Relaxed surfaces of TaSiCo (F-43m)

Miller indices refer to the conventional cell with roughly a = 5.6 Å. A slab's termination, or an adsorbate's site, needn't be the most stable one. Unless it was free, the lattice is the bulk crystal's, which may come from another functional.

A (111) slab (5 Co, 5 Si and 5 Ta atoms), relaxed in r2SCAN with the first 5 atoms held:
15
Lattice="3.9541 0 0 -1.9771 3.4244 0 0 0 29.4285" pbc="T T F"
Ta 0 2.283 12.293
Si 0 0 13.907
Co 0 2.283 14.714
Ta 1.977 1.141 15.521
Si 0 2.283 17.136
Si 0 2.283 7.714
Co 1.977 1.141 8.29
Ta 0 0 9.053
Si 1.977 1.141 10.69
Co 0 0 11.507
Co 1.977 1.141 17.96
Ta 0 0 18.742
Si 1.977 1.141 20.395
Co 0 0 21.174
Ta 0 2.283 21.94

A (100) slab (12 Co, 12 Si and 12 Ta atoms), relaxed in r2SCAN:
36
Lattice="5.592 0 0 0 5.592 0 0 0 31.676" pbc="T T F"
Co 1.398 4.194 7.635
Si 0.049 2.845 8.835
Si 2.747 5.543 8.835
Ta 5.491 0.101 8.866
Ta 2.897 2.695 8.866
Co 1.398 1.398 10.269
Co 4.194 4.194 10.269
Si 5.591 0.001 11.634
Si 2.797 2.795 11.634
Ta 2.798 0.002 11.653
Ta 5.59 2.794 11.653
Co 4.194 1.398 13.041
Co 1.398 4.194 13.039
Si 2.796 0 14.445
Si 0 2.796 14.445
Ta 2.795 2.797 14.437
Ta 0.001 5.591 14.437
Co 1.398 1.398 15.838
Co 4.194 4.194 15.838
Si 0 0 17.231
Ta 2.797 0.001 17.239
Si 2.796 2.796 17.231
Ta 5.591 2.795 17.239
Co 4.194 1.398 18.637
Co 1.398 4.194 18.635
Si 0.001 2.797 20.042
Ta 2.794 2.798 20.023
Ta 0.002 5.59 20.023
Si 2.795 5.591 20.042
Co 1.398 1.398 21.407
Co 4.194 4.194 21.407
Si 5.543 0.049 22.841
Si 2.845 2.747 22.841
Ta 0.101 2.897 22.81
Ta 2.695 5.491 22.81
Co 4.194 1.398 24.041

A (110) slab (8 Co, 8 Si and 8 Ta atoms), relaxed in r2SCAN:
24
Lattice="3.9541 0 0 0 5.592 0 0 0 28.7395" pbc="T T F"
Co 1.977 1.347 7.54
Si 0 2.672 7.501
Ta 0 5.476 7.454
Si 1.977 0.029 9.409
Ta 1.977 2.823 9.416
Co 0 4.254 9.422
Ta 0 0.033 11.406
Co 1.977 1.422 11.402
Si 0 2.825 11.408
Si 1.977 0.029 13.382
Ta 1.977 2.825 13.381
Co 0 4.225 13.382
Ta 0 0.029 15.359
Co 1.977 1.429 15.358
Si 0 2.825 15.358
Si 1.977 0.029 17.331
Ta 1.977 2.829 17.334
Co 0 4.218 17.338
Ta 0 0.027 19.324
Co 1.977 1.458 19.318
Si 0 2.825 19.33
Co 0 4.143 21.2
Si 1.977 5.468 21.238
Ta 1.977 2.68 21.286

A (331) slab (10 Co, 10 Si and 10 Ta atoms), relaxed in r2SCAN with the first 12 atoms held:
30
Lattice="3.9541 0 0 1.9771 8.6179 0 0 0 27.0875" pbc="T T F"
Si 3.954 3.629 11.299
Co 1.977 2.268 11.619
Ta 3.954 0.907 11.94
Si 1.977 6.804 12.582
Co 3.954 5.443 12.902
Ta 1.977 4.082 13.223
Si 1.977 1.361 13.864
Co 0 0 14.185
Ta 3.954 7.257 14.506
Si 3.954 4.536 15.147
Co 1.977 3.175 15.468
Ta 3.954 1.814 15.789
Si 3.954 2.451 7.708
Co 1.977 1.257 7.915
Ta 1.977 8.438 8.144
Si 1.979 5.813 8.795
Co 3.954 4.522 9.041
Ta 1.977 3.169 9.336
Si 1.977 0.434 10.022
Co 1.977 7.718 10.346
Ta 3.955 6.341 10.65
Si 1.977 7.727 16.459
Co 3.954 6.396 16.759
Ta 1.977 4.998 17.057
Si 1.977 2.219 17.735
Co 3.954 0.89 18.042
Ta 3.954 8.095 18.393
Si 3.953 5.335 18.966
Co 1.977 3.999 19.207
Ta 3.954 2.689 19.579
